Relaxed structures: amorphous SiO2/HfO2 with an oxide layer of 75% Na and 25% La

Each slab has the added oxide between SiO2 below and HfO2 above. Learned potentials melted, quenched and relaxed it. DFT then relaxed only its middle, for up to 12 steps.

A slab (Hf24La2Na6O102Si24), relaxed in r2SCAN:
158
Lattice="10.5 0 0 0 10.5 0 0 0 28" pbc="T T F"
O 3.771 7.743 5.152
O 9.585 5.311 5.255
O 9.933 0.17 5.43
O 9.465 2.635 5.378
O 1.26 6.575 5.429
O 5.697 9.625 5.433
O 1.648 9.165 5.53
O 7.476 1.032 5.793
Si 2.315 7.725 5.848
O 9.752 8.157 5.809
O 6.062 6.858 5.923
Si 5.131 8.196 5.939
Si 10.224 6.617 5.994
Si 9.016 1.282 6.146
O 4.958 1.707 6.129
Si 0.182 9.459 6.146
Si 9.757 3.975 6.184
Si 6.038 0.501 6.255
O 5.662 4.224 6.497
O 0.708 3.971 6.901
Si 4.71 3.021 7.067
O 3.136 3.356 7.095
Si 5.891 5.716 7.097
O 8.655 4.036 7.372
O 2.402 7.455 7.458
O 4.741 8.423 7.51
O 9.818 6.382 7.565
O 0.458 9.829 7.722
O 6.136 0.165 7.815
O 9.345 1.273 7.767
Si 1.774 3.389 7.966
O 4.539 5.926 7.989
O 7.151 5.95 8.086
Si 8.667 5.42 8.206
Si 3.788 7.325 8.265
O 1.317 1.88 8.397
Si 0.189 0.711 8.556
O 5.104 2.772 8.612
O 1.969 4.323 9.293
Si 6.401 10.375 9.353
O 7.732 0.72 9.676
O 9.143 4.999 9.677
O 3.613 7.828 9.762
O 6.584 8.894 9.928
O 10.322 0.428 10.113
Si 5.042 2.213 10.142
O 5.175 0.588 10.175
Si 8.829 0.404 10.808
Si 1.991 5.022 10.781
Si 9.634 5.987 10.848
O 0.767 6.136 10.779
O 8.597 7.215 10.766
O 6.323 2.856 10.947
O 3.741 2.541 11.028
O 5.838 6.858 11.028
O 3.418 5.75 11.161
Si 4.239 7.232 11.152
Si 7.246 8.057 11.209
O 8.43 9.575 11.581
O 8.681 1.703 11.829
O 1.816 3.894 11.954
Na 5.459 4.847 12.064
Si 7.218 2.319 12.208
O 9.42 5.247 12.236
O 3.858 8.2 12.356
Na 2.121 9.712 12.41
Si 2.97 2.818 12.488
O 6.885 8.116 12.805
Na 5.325 9.934 12.868
O 7.423 3.734 13.053
O 6.435 1.377 13.226
O 2.404 1.498 13.227
O 4.015 3.567 13.498
Si 8.772 4.577 13.493
Na 8.32 10.318 13.807
O 9.8 3.739 14.367
O 9.042 8.199 14.514
O 8.254 5.648 14.595
Na 3.831 7.816 14.632
Hf 7.166 7.498 14.679
O 1.83 9.052 14.697
La 5.679 2.944 15.046
O 5.64 6.165 15.005
O 6.192 9.289 15.151
Na 2.498 4.664 15.426
Hf 0.177 8.444 15.491
La 2.055 0.911 15.661
O 10.119 10.432 15.671
O 4.606 0.844 15.8
Hf 9.318 4.611 16.169
O 0.285 6.202 16.21
O 7.156 1.004 16.334
Si 5.877 10.432 16.278
O 10.002 2.744 16.595
O 4.462 4.224 16.621
O 7.396 4.098 16.74
O 2.205 2.879 16.855
O 7.324 7.18 16.852
Hf 5.556 5.988 17.028
O 3.992 7.223 17.002
Hf 9.091 0.941 17.108
O 0.398 8.398 17.486
O 5.711 9.635 17.707
O 0.5 0.877 17.996
O 2.735 9.966 18.006
O 9.887 4.731 18.186
Hf 0.656 3.019 18.331
Hf 0.578 6.377 18.255
O 8.714 9.88 18.27
Hf 3.697 3.581 18.45
O 2.02 4.84 18.541
Hf 7.589 8.306 18.521
Hf 4.033 8.518 18.48
Hf 7.094 3.413 18.653
O 5.623 4.802 18.761
Hf 0.974 9.663 18.828
O 5.602 2.216 18.92
O 8.932 2.225 18.925
O 9.22 7.207 19.079
O 5.747 7.437 19.054
O 2.154 7.592 19.111
O 2.364 2.195 19.177
O 0.45 3.391 20.68
O 3.955 3.39 20.673
O 7.454 3.392 20.676
O 0.455 8.642 20.69
O 3.957 8.643 20.69
O 7.458 8.645 20.691
O 0.454 0.864 20.877
O 3.954 0.863 20.876
O 7.454 0.864 20.884
O 0.456 6.116 20.877
O 3.956 6.116 20.873
O 7.455 6.119 20.878
Hf 2.204 1.98 21.16
Hf 5.704 1.979 21.162
Hf 9.204 1.982 21.166
Hf 2.206 7.233 21.171
Hf 5.705 7.234 21.17
Hf 9.206 7.234 21.172
Hf 0.454 4.645 22.264
Hf 3.954 4.643 22.258
Hf 7.453 4.643 22.262
Hf 0.454 9.898 22.272
Hf 3.954 9.898 22.273
Hf 7.455 9.896 22.276
O 5.703 3.349 22.631
O 2.205 3.352 22.629
O 9.201 3.351 22.637
O 2.204 8.604 22.644
O 5.706 8.601 22.646
O 9.207 8.604 22.647
O 2.204 0.547 22.694
O 5.701 0.545 22.698
O 9.205 0.547 22.698
O 2.206 5.792 22.691
O 5.702 5.791 22.691
O 9.204 5.792 22.692

A slab (Hf24La2Na6O102Si24), relaxed in r2SCAN:
158
Lattice="10.5 0 0 0 10.5 0 0 0 29" pbc="T T F"
O 0.125 0.099 5.474
O 0.422 7.996 5.531
O 2.744 9.601 5.681
O 8.546 9.056 5.777
O 8.246 1.367 5.898
Si 1.164 9.407 5.939
O 8.871 6.288 6.041
O 7.656 3.997 6.082
Si 9.131 0.048 6.18
Si 9.46 7.758 6.261
O 4.395 0.877 6.63
O 6.388 6.367 6.618
O 4.925 8.612 6.695
Si 7.702 5.45 6.817
Si 7.792 2.586 6.888
Si 3.871 9.848 6.865
O 3.899 6.18 7.338
O 3.931 3.467 7.442
Si 5.206 7.167 7.378
O 6.352 2.299 7.541
O 1.158 9.436 7.551
Si 4.771 2.083 7.674
O 9.299 10.493 7.81
O 9.624 7.905 7.897
O 8.867 2.793 8.099
Si 3.706 4.853 8.274
O 7.91 5.144 8.422
Si 10.282 9.322 8.357
O 3.472 9.816 8.453
O 5.641 7.363 8.943
O 2.251 5.004 8.972
O 4.45 1.598 9.187
Si 8.786 3.986 9.21
O 10.291 4.508 9.462
O 4.836 4.954 9.466
Na 2.562 7.878 9.708
Si 3.637 0.332 9.767
O 0.118 9.345 9.925
Si 1.208 4.705 10.141
Si 5.367 6.325 10.179
O 2.292 0.9 10.445
O 8.001 3.55 10.511
O 1.292 6.207 10.796
O 8.712 7.835 10.794
O 4.464 9.905 10.768
Na 7.661 1.364 11.008
O 1.76 3.46 10.984
O 6.705 6.101 11.065
O 4.196 6.893 11.157
Si 9.82 8.902 11.282
Si 1.778 1.96 11.62
Si 7.49 7.36 11.758
O 6.477 8.585 11.768
O 0.246 1.613 11.956
O 9.142 10.165 12.021
Si 5.28 9.618 12.172
Na 6.432 4.094 12.291
Si 1.044 6.699 12.311
O 0.367 8.184 12.277
O 5.89 0.426 12.775
O 10.47 5.615 12.832
Si 4.031 7.1 12.844
O 2.74 1.792 12.898
O 2.427 6.942 13.044
Si 9.876 0.79 13.057
O 4.275 8.731 13.109
O 8.157 6.965 13.177
O 8.613 1.791 13.456
O 2.518 4.271 13.646
O 8.234 4.459 13.738
O 5.066 6.3 13.698
Si 9.148 5.807 13.801
Si 3.226 2.871 14.071
O 0.129 0.07 14.198
O 4.82 2.825 14.213
Si 8.771 3.08 14.504
O 10.274 3.355 14.836
La 6.331 0.911 15.059
O 9.849 6.243 15.161
Hf 1.307 4.621 15.288
Na 4.582 4.853 15.338
O 2.528 2.835 15.585
Na 5.099 7.877 15.577
La 10.094 8.756 15.554
O 7.94 9.855 15.622
O 7.709 2.769 15.669
O 2.425 6.201 15.709
O 1.27 4.414 17.303
O 6.425 8.249 17.34
O 1.258 8.276 17.318
O 6.566 0.989 17.425
O 3.879 0.936 17.48
O 3.875 4.587 17.515
O 9.152 8.247 17.521
O 1.379 0.937 17.554
O 9.144 0.984 17.61
O 8.962 4.357 17.574
Na 7.938 6.368 17.588
O 3.792 8.066 17.55
Hf 2.567 6.364 17.707
Hf 7.989 2.639 17.824
Hf 2.509 2.681 17.785
Hf 7.741 9.755 17.812
Hf 2.519 9.792 18.017
O 6.287 3 18.875
O 6.212 6.154 18.905
Hf 5.195 1.037 19.026
Hf 10.318 4.582 19.031
O 1.063 6.289 19.019
Hf 5.274 7.99 19.006
Hf 10.479 0.999 19.127
Hf 10.376 8.011 19.111
O 1.051 2.817 19.209
Hf 5.06 4.617 19.155
O 6.319 9.807 19.331
O 1.111 9.736 19.443
O 3.769 2.708 19.474
O 3.743 6.314 19.526
O 3.824 9.817 19.545
O 9.049 2.714 19.575
O 9.159 6.307 19.586
O 9.049 9.771 19.553
O 4.963 1.029 21.199
O 10.215 1.03 21.211
O 4.963 4.536 21.204
O 10.214 4.533 21.212
O 4.962 8.029 21.201
O 10.216 8.027 21.211
O 2.436 1.029 21.397
O 7.688 1.03 21.401
O 2.433 4.533 21.392
O 7.689 4.531 21.401
O 2.433 8.027 21.398
O 7.687 8.031 21.404
Hf 3.552 2.782 21.679
Hf 8.805 2.78 21.692
Hf 3.553 6.28 21.684
Hf 8.805 6.282 21.695
Hf 3.551 9.778 21.681
Hf 8.803 9.781 21.693
Hf 0.97 1.029 22.792
Hf 6.213 1.029 22.786
Hf 0.971 4.529 22.793
Hf 6.217 4.531 22.789
Hf 0.968 8.028 22.796
Hf 6.213 8.03 22.79
O 2.118 2.783 23.208
O 4.92 2.781 23.153
O 7.362 2.78 23.213
O 10.175 2.78 23.166
O 2.117 6.275 23.215
O 4.919 6.289 23.162
O 7.361 6.279 23.217
O 10.172 6.286 23.172
O 2.118 9.777 23.214
O 4.92 9.782 23.154
O 7.362 9.781 23.217
O 10.176 9.782 23.165

A slab (Hf24La2Na6O102Si24), relaxed in r2SCAN:
158
Lattice="10.5 0 0 0 10.5 0 0 0 28" pbc="T T F"
O 7.008 1.477 5.073
O 7.602 4.289 5.106
O 7.91 9.407 5.159
O 3.692 1.853 5.274
O 8.846 6.849 5.332
O 3.615 4.779 5.374
O 2.352 7.379 5.449
O 5.194 10.15 5.477
O 0.074 8.82 5.682
Si 6.789 10.482 5.718
Si 7.038 2.917 5.843
O 2.514 9.981 5.776
Si 9.007 8.393 5.885
Si 3.836 0.393 6.027
Si 3.943 3.288 6.028
Si 7.943 5.652 5.979
Si 2.973 6.073 6.197
Si 1.629 8.667 6.17
O 6.534 6.389 6.291
O 5.534 3.272 6.384
O 1.665 5.462 6.948
O 8.116 2.613 7.009
O 4.109 6.675 7.202
O 2.869 3.189 7.258
O 8.678 5.124 7.343
O 6.96 10.434 7.339
O 8.649 8.45 7.483
O 3.984 0.674 7.633
O 0.127 3.354 7.561
Si 5.672 6.67 7.622
Si 1.584 4.051 7.726
O 1.655 8.47 7.796
Si 9.042 3.619 7.857
O 6.181 8.06 8.318
Si 7.398 9.168 8.259
O 5.913 5.393 8.59
Si 3.646 0.706 9.212
O 1.657 4.383 9.296
Si 1.664 8.977 9.316
O 8.669 3.478 9.42
O 2.211 10.497 9.426
O 3.511 2.24 9.681
O 8.054 9.575 9.67
O 2.825 8.058 9.963
O 0.201 8.849 9.964
O 4.82 0.1 10.174
Na 7.838 1.439 10.219
Si 5.791 5.336 10.239
O 7.392 5.451 10.679
Si 9.391 9.521 10.74
O 5.053 3.989 10.774
Si 8.626 4.341 10.819
O 4.764 6.503 10.795
Si 1.364 4.608 10.852
Si 3.824 2.95 11.092
O 10.22 4.71 11.112
Si 3.246 7.051 11.13
O 9.668 0.536 11.178
O 1.979 6.033 11.273
O 2.382 3.55 11.611
Si 5.278 0.423 11.748
O 6.833 0.5 11.922
O 8.022 3.333 11.91
O 9.084 8.659 12.047
O 4.418 1.838 12.144
O 3.112 7.803 12.536
O 4.726 9.775 12.731
Na 6.995 8.468 12.823
Na 0.565 7.723 12.928
La 8.977 0.502 13.499
Si 7.859 3.581 13.563
Si 4.068 8.567 13.613
O 9.467 3.427 13.887
O 7.272 5.044 13.894
O 7.07 2.324 14.149
O 5.259 7.587 14.082
O 4.161 4.803 14.506
O 7.629 9.683 14.717
O 3.214 9.259 14.769
O 10.4 9.288 14.797
O 1.91 6.95 15.039
La 4.866 2.418 15.076
O 1.047 4.383 15.131
Hf 5.902 5.923 15.229
Si 10.319 3.363 15.309
Na 9.193 5.861 15.326
O 0.271 1.821 15.446
Hf 2.718 5.296 15.761
Hf 1.532 8.734 15.812
O 7.38 7.107 15.963
Na 5.596 9.187 16.106
Hf 8.608 8.829 16.165
O 6.02 4.106 16.288
O 9.158 3.851 16.357
O 4.737 0.761 16.649
O 4.407 6.579 16.602
O 10.153 7.463 16.655
O 3.471 3.549 16.902
O 2.053 10.458 16.92
O 9.451 0.091 17.066
Hf 0.619 1.284 17.398
O 0.718 3.333 17.733
O 7.346 9.29 17.736
O 2.08 8.086 17.781
O 2.125 5.638 18.074
O 7.372 2.162 18.235
Hf 5.884 3.648 18.206
Hf 3.682 0.329 18.252
Hf 9.071 3.699 18.374
Hf 3.703 7.028 18.407
Hf 0.398 7.142 18.432
O 7.408 4.811 18.523
Hf 8.184 0.358 18.592
Hf 2.525 3.598 18.613
Na 7.366 7.065 18.692
O 2.151 1.602 18.772
O 4.471 8.909 18.85
O 9.787 1.737 19.008
O 4.677 2.04 19.016
O 4.63 5.209 19.005
O 10.007 5.405 19.019
O 9.996 8.769 19.07
O 3.361 0.105 20.633
O 8.61 0.088 20.633
O 3.361 3.599 20.626
O 8.611 3.589 20.627
O 3.36 7.107 20.63
O 8.61 7.092 20.631
O 0.64 0.098 20.828
O 5.89 0.096 20.826
O 0.64 3.596 20.828
O 5.89 3.596 20.822
O 0.638 7.101 20.83
O 5.89 7.099 20.824
Hf 4.774 1.847 21.111
Hf 10.026 1.846 21.114
Hf 4.778 5.348 21.108
Hf 10.028 5.345 21.113
Hf 4.773 8.848 21.115
Hf 10.024 8.848 21.117
Hf 2.11 0.101 22.22
Hf 7.359 0.091 22.217
Hf 2.115 3.599 22.215
Hf 7.363 3.591 22.212
Hf 2.112 7.102 22.217
Hf 7.361 7.092 22.215
O 6.214 1.845 22.639
O 8.655 1.84 22.585
O 0.965 1.851 22.644
O 3.408 1.854 22.588
O 6.217 5.345 22.636
O 8.66 5.336 22.585
O 0.97 5.351 22.639
O 3.411 5.351 22.581
O 6.213 8.844 22.643
O 8.655 8.837 22.591
O 0.963 8.853 22.646
O 3.406 8.853 22.59

A slab (Hf24La2Na6O102Si24), relaxed in r2SCAN:
158
Lattice="10.5 0 0 0 10.5 0 0 0 29" pbc="T T F"
O 0.666 5.363 5.443
O 9.705 2.914 5.525
O 2.442 7.147 5.813
O 4.953 0.424 5.884
O 10.183 0.298 5.952
O 7.594 1.298 5.963
O 0.193 8.203 6.049
O 2.316 9.972 6.05
Si 9.18 1.547 6.302
Si 10.303 4.247 6.259
O 4.221 5.457 6.291
Si 0.956 6.766 6.266
O 5.508 2.968 6.419
O 4.506 8.368 6.511
Si 0.749 9.684 6.515
Si 6.073 1.426 6.566
O 6.653 5.391 6.556
Si 3.874 9.891 6.586
O 9.153 5.271 6.717
Si 3.725 6.947 6.749
Si 5.353 4.503 6.936
O 0.578 3.699 7.58
Si 7.882 5.614 7.562
O 9.308 1.839 7.9
O 0.909 6.389 7.866
O 6.154 0.969 8.131
O 0.769 9.697 8.149
O 7.91 7.113 8.213
O 3.804 10.355 8.15
O 3.369 6.848 8.345
O 5.13 4.514 8.557
Si 10.492 2.656 8.675
O 7.689 4.542 8.783
Si 4.909 0.551 9.1
O 1.204 1.643 9.053
Si 2.011 6.292 9.051
Si 0.814 0.097 9.474
Si 6.325 4.832 9.639
O 4.433 1.994 9.729
Si 7.585 7.578 9.705
O 7.423 9.184 9.732
O 2.259 4.847 9.781
O 9.848 3.216 10.014
O 9.824 10.388 10.103
O 6.473 6.44 10.194
O 1.505 7.265 10.248
O 5.17 10.141 10.395
O 1.897 10.075 10.514
O 8.896 7.777 10.789
Si 8.619 9.617 10.821
O 6.048 3.889 10.89
Si 4.918 2.706 11.095
O 9.408 5.364 11.268
Si 2.364 4.454 11.384
Si 9.859 3.803 11.534
O 3.643 3.518 11.707
O 0.974 3.87 11.927
Si 1.695 7.203 11.86
Si 5.128 0.002 12.025
O 5.638 1.625 12.082
O 2.642 5.897 12.146
Si 9.243 6.714 12.122
Na 5.081 7.327 12.077
Si 2.217 10.052 12.103
O 8.286 10.107 12.242
O 3.574 0.331 12.358
O 2.527 8.455 12.418
O 8.968 3.135 12.632
O 0.247 7.19 12.594
O 5.692 9.292 12.829
O 1.021 0.196 12.927
O 8.097 6.851 13.156
La 8.381 1.229 14.136
O 2.397 2.219 14.103
Na 7.427 8.742 14.13
Si 1.347 1.026 14.374
Na 7.817 5.063 14.516
Na 0.743 3.9 14.633
O 10.468 1.741 14.766
La 4.324 2.855 14.959
O 6.013 0.995 15.07
Na 10.326 7.815 15.119
O 9.143 9.88 15.232
O 2.071 10.377 15.264
O 2.721 4.82 15.381
O 5.721 4.98 15.428
Na 4.017 6.728 15.392
O 9.742 5.533 15.515
O 7.92 1.333 16.838
Hf 5.951 0.193 16.863
O 4.011 1.104 16.932
O 4.364 9.055 16.996
O 0.62 8.869 17.055
O 7.467 9.238 17.136
O 0.702 3.589 17.153
O 4.253 3.592 17.225
Hf 9.409 10.385 17.162
O 0.693 0.891 17.253
O 7.751 4.142 17.268
Hf 2.451 4.761 17.292
Hf 9.685 5.026 17.349
Hf 2.404 10.269 17.252
Hf 5.829 4.956 17.404
O 3.897 6.172 17.685
O 1.055 6.083 17.889
O 6.234 6.747 18.203
O 9.163 6.757 18.291
O 6.01 1.323 18.571
Hf 7.779 2.515 18.614
Hf 4.378 7.891 18.615
Hf 0.671 2.281 18.737
Hf 4.154 2.252 18.75
Hf 0.513 7.798 18.671
Hf 7.648 8.05 18.711
O 2.479 1.086 18.947
O 9.368 1.284 18.9
O 2.468 8.752 18.977
O 9.433 9.15 19.109
O 2.485 3.681 19.156
O 5.935 3.801 19.175
O 9.508 3.792 19.18
O 5.907 9.079 19.258
O 0.697 2.61 20.829
O 4.2 2.608 20.825
O 7.699 2.612 20.824
O 0.706 7.861 20.811
O 4.2 7.859 20.822
O 7.699 7.861 20.815
O 0.705 5.136 21.014
O 4.203 5.135 21.015
O 7.703 5.139 21.012
O 0.703 10.39 21.008
O 4.204 10.387 21.021
O 7.701 10.389 21.015
Hf 2.453 4.02 21.308
Hf 5.953 4.022 21.303
Hf 9.452 4.024 21.309
Hf 2.452 9.273 21.3
Hf 5.953 9.273 21.305
Hf 9.453 9.276 21.294
Hf 0.702 1.355 22.409
Hf 4.203 1.358 22.41
Hf 7.703 1.36 22.408
Hf 0.706 6.612 22.398
Hf 4.204 6.606 22.405
Hf 7.704 6.611 22.4
O 2.449 0.21 22.829
O 5.955 0.21 22.836
O 9.455 0.212 22.826
O 2.452 2.652 22.784
O 5.95 2.653 22.779
O 9.446 2.656 22.786
O 2.455 5.462 22.83
O 5.954 5.46 22.828
O 9.454 5.467 22.828
O 2.447 7.904 22.775
O 5.956 7.901 22.777
O 9.454 7.907 22.765

A slab (Hf24La2Na6O102Si24), relaxed in r2SCAN:
158
Lattice="10.5 0 0 0 10.5 0 0 0 29" pbc="T T F"
O 9.567 7.525 5.322
O 6.724 8.22 5.3
O 1.742 6.793 5.777
O 4.538 7.1 5.821
Si 8.147 7.855 6.09
Si 5.357 8.448 6.239
Si 0.199 6.823 6.3
O 7.968 3.675 6.47
O 10.166 5.298 6.55
Si 3.17 6.574 6.55
O 4.016 9.436 6.581
O 6.979 1.038 6.763
O 5.403 3.307 6.75
O 3.407 5.007 6.801
O 7.877 6.436 6.934
O 8.493 9.266 6.872
Si 6.842 2.643 7.098
Si 8.683 5.002 7.156
O 6.141 8.973 7.596
Si 7.304 10.127 7.583
Si 4.506 4.257 7.717
O 0.11 7.643 7.702
O 3.148 7.397 7.954
Si 3.329 9.028 8.029
O 1.824 9.548 8.279
O 5.345 5.358 8.63
O 6.963 2.756 8.708
O 3.683 3.305 8.728
O 8.854 4.557 8.729
Si 0.592 8.653 8.866
O 7.638 0.006 9.11
O 4.172 9.455 9.345
O 10.077 9.801 9.349
O 9.391 1.949 9.355
Si 8.347 3.191 9.473
Si 9.036 0.412 9.859
Na 2.543 0.642 10.047
O 1.086 7.669 9.999
Si 3.136 3.899 10.248
Si 5.542 5.734 10.218
O 1.774 4.793 10.283
O 5.236 7.294 10.334
Si 4.522 8.655 10.75
O 4.428 4.722 10.884
O 6.991 5.596 10.92
O 8.057 3.375 11.055
O 2.894 2.602 11.153
O 9.722 5.383 11.249
O 9.109 0.337 11.469
Si 1.569 7.973 11.519
O 3.139 8.293 11.48
Si 0.812 5.128 11.64
O 5.399 9.64 11.646
Si 8.254 4.883 11.73
O 0.719 9.273 11.875
O 3.272 0.484 12.247
Na 5.732 3.044 12.226
O 0.874 1.345 12.327
O 1.323 6.582 12.264
Si 10.416 0.051 12.454
Si 2.413 1.869 12.614
O 1.058 4.104 12.791
Si 4.684 10.464 12.915
O 8.074 4.885 13.31
O 5.58 1.161 13.428
O 9.865 10.168 13.911
O 2.899 2.455 13.98
O 4.391 9.34 14.015
O 5.622 4.34 14.067
Na 7.59 0.499 14.368
O 1.801 9.498 14.451
Si 7.15 4.313 14.623
O 10.448 7.577 14.752
La 1.575 5.49 14.861
Si 0.278 9.116 14.923
O 7.469 2.782 14.98
O 3.143 7.266 15.018
Si 3.199 8.85 15.02
La 4.753 2.606 15.46
Na 5.034 6.204 15.484
O 7.218 5.296 15.929
Na 8.457 7.445 15.922
Na 9.418 2.549 16.024
O 0.046 4.531 16.118
O 3.498 4.494 16.067
O 7.248 9.655 16.093
O 3.51 9.532 16.442
O 10.484 9.681 16.39
O 5.265 1.05 17.759
O 5.426 3.644 17.755
Hf 7.081 10.316 17.822
O 8.845 1.078 17.866
O 1.808 3.484 17.942
O 8.707 3.703 17.925
O 1.812 6.068 17.87
O 5.219 6.191 17.894
O 8.892 6.249 17.926
Hf 3.524 4.712 18.044
Hf 0.064 4.718 18.054
Hf 7.089 4.953 18.064
O 1.816 0.577 18.18
Hf 3.755 10.173 18.276
Hf 10.37 10.216 18.28
O 5.638 9.097 18.648
O 8.495 9.123 18.7
O 0.337 8.498 19.22
O 3.313 8.502 19.298
Hf 1.811 2.186 19.484
Hf 5.389 2.332 19.465
Hf 8.731 2.355 19.508
Hf 1.817 7.192 19.514
Hf 5.154 7.372 19.47
Hf 8.987 7.399 19.503
O 0.04 3.334 19.649
O 3.614 3.343 19.611
O 7.013 3.604 19.729
O 7.062 6.427 19.812
O 7.045 0.989 19.905
O 3.672 0.865 19.98
O 10.476 0.862 19.998
O 3.559 6.037 19.953
O 0.071 6.056 19.972
O 1.807 2.049 21.626
O 5.319 2.05 21.623
O 8.812 2.055 21.623
O 1.816 7.298 21.618
O 5.311 7.3 21.621
O 8.811 7.303 21.618
O 1.813 4.769 21.814
O 5.312 4.771 21.811
O 8.812 4.776 21.818
O 1.81 10.021 21.816
O 5.311 10.022 21.82
O 8.811 10.026 21.814
Hf 0.061 0.641 22.107
Hf 3.561 0.635 22.106
Hf 7.061 0.641 22.108
Hf 0.063 5.887 22.101
Hf 3.562 5.887 22.102
Hf 7.061 5.889 22.101
Hf 1.811 3.302 23.209
Hf 5.313 3.303 23.205
Hf 8.812 3.303 23.21
Hf 1.81 8.548 23.204
Hf 5.311 8.55 23.207
Hf 8.81 8.553 23.203
O 0.059 2.007 23.584
O 3.564 2.006 23.576
O 7.066 2.008 23.584
O 3.562 4.448 23.631
O 0.063 4.45 23.633
O 7.059 4.451 23.63
O 0.064 7.257 23.573
O 3.562 7.254 23.576
O 7.06 7.257 23.575
O 0.06 9.698 23.631
O 3.558 9.697 23.635
O 7.062 9.699 23.633

A slab (Hf24La2Na6O102Si24), relaxed in r2SCAN:
158
Lattice="10.5 0 0 0 10.5 0 0 0 28" pbc="T T F"
O 8.241 4.316 5.005
O 5.349 4.508 5.138
O 0.232 5.026 5.125
O 10.277 2.437 5.527
O 2.716 5.594 5.538
O 0.695 7.567 5.595
Si 9.689 3.949 5.711
Si 6.854 4.629 5.82
O 0.072 10.287 5.773
Si 1.188 6.043 5.942
O 8.18 1.117 5.967
O 2.595 9.152 5.954
Si 3.985 4.705 6.064
O 5.634 1.477 6.187
Si 9.772 1.103 6.325
O 3.477 3.138 6.302
O 6.851 6.189 6.33
Si 0.996 9.025 6.262
O 5.046 8.304 6.766
Si 7.044 1.832 6.882
Si 4.295 1.884 6.999
O 6.988 3.467 6.971
Si 3.743 9.258 7.103
O 3.729 0.395 7.317
O 9.613 4.097 7.338
O 4.532 5.652 7.314
Si 5.669 6.847 7.269
O 0.929 5.877 7.553
O 0.747 9.041 7.872
O 9.845 1.242 7.977
O 7.288 1.22 8.378
O 4.702 2.615 8.384
Si 10.188 5.199 8.377
O 3.22 8.6 8.496
O 8.946 6.193 8.661
O 6.398 7.083 8.694
Na 2.832 5.795 9.125
Si 1.745 9.003 9.118
Si 8.715 1.508 9.15
Si 7.786 6.907 9.522
O 1.677 0.006 9.656
O 8.752 3.071 9.661
O 0.332 4.614 9.733
O 8.48 8.281 10.031
Si 4.6 2.638 10.096
O 1.55 7.899 10.284
O 9.068 0.666 10.466
O 3.922 4.126 10.462
O 3.475 1.54 10.679
Si 9.926 3.59 10.654
O 5.93 2.284 10.848
O 7.439 5.945 10.79
Si 2.472 0.343 11.032
O 3.642 6.635 11.118
O 0.25 2.389 11.255
O 3.37 9.46 11.334
Si 2.697 7.923 11.525
Si 8.73 8.528 11.643
Na 5.597 0.11 11.686
Si 10.098 0.83 11.845
Si 3.774 5.097 11.811
O 9.287 4.428 11.903
Si 8.376 5.756 12.1
O 7.182 8.697 12.118
O 9.808 9.605 12.106
O 1.317 0.498 12.157
O 9.286 7.08 12.252
Na 7.233 2.828 12.565
O 5.217 5.05 12.562
O 2.58 4.831 12.812
O 2.138 7.816 12.978
O 9.344 1.393 13.174
Na 0.804 3.455 13.518
O 7.545 5.484 13.464
Si 6.646 8.669 13.706
Si 5.943 5.748 13.833
O 5.637 7.354 13.834
Na 0.927 9.472 13.79
O 6.018 10.116 13.905
O 7.938 8.508 14.63
La 2.252 6.424 14.862
Na 9.265 6.75 14.995
La 8.148 0.364 15.098
O 5.532 5.038 15.186
O 0.616 4.938 15.321
O 0.675 8.085 15.397
O 6.721 1.892 15.813
O 1.734 2.954 17.118
O 4.286 6.706 17.088
O 6.928 9.956 17.111
O 9.599 10.266 17.071
O 9.668 2.967 17.168
O 4.638 3.115 17.241
Hf 5.541 5.023 17.232
O 1.654 6.527 17.202
O 9.633 6.545 17.206
O 6.835 6.702 17.154
O 4.421 10.047 17.168
O 1.63 10.188 17.162
Hf 5.669 1.243 17.32
Hf 0.476 4.751 17.321
Hf 0.507 8.335 17.338
Hf 0.556 1.348 17.646
Hf 5.713 8.355 17.604
O 7.192 4.578 18.346
Hf 8.297 6.554 18.635
O 7.201 1.45 18.656
Hf 3.137 3.077 18.672
Hf 8.435 3.068 18.738
Hf 3.013 6.564 18.725
Hf 3.054 10.098 18.688
Hf 8.321 10.058 18.677
O 1.945 4.764 18.867
O 1.949 8.35 18.863
O 7.158 8.341 19.023
O 4.453 1.317 19.134
O 1.945 1.353 19.081
O 9.657 4.815 19.141
O 4.481 4.944 19.084
O 9.663 8.388 19.051
O 9.715 1.29 19.202
O 4.455 8.329 19.177
O 3.305 3.093 20.814
O 8.554 3.087 20.815
O 3.304 6.588 20.814
O 8.553 6.591 20.814
O 3.303 10.087 20.813
O 8.553 10.089 20.815
O 0.584 3.088 21.011
O 5.833 3.088 21.012
O 0.582 6.584 21.011
O 5.832 6.59 21.01
O 0.58 10.087 21.011
O 5.833 10.089 21.011
Hf 4.721 1.338 21.295
Hf 9.969 1.338 21.297
Hf 4.719 4.839 21.297
Hf 9.969 4.836 21.298
Hf 4.719 8.339 21.296
Hf 9.968 8.335 21.297
Hf 2.057 3.087 22.401
Hf 7.306 3.088 22.401
Hf 2.056 6.585 22.401
Hf 7.305 6.588 22.4
Hf 2.055 10.086 22.398
Hf 7.307 10.088 22.402
O 0.912 1.338 22.824
O 3.353 1.339 22.766
O 6.161 1.338 22.826
O 8.603 1.341 22.772
O 0.91 4.836 22.827
O 3.353 4.841 22.773
O 6.159 4.84 22.825
O 8.6 4.839 22.769
O 0.912 8.336 22.821
O 3.354 8.338 22.771
O 6.162 8.341 22.824
O 8.604 8.338 22.773
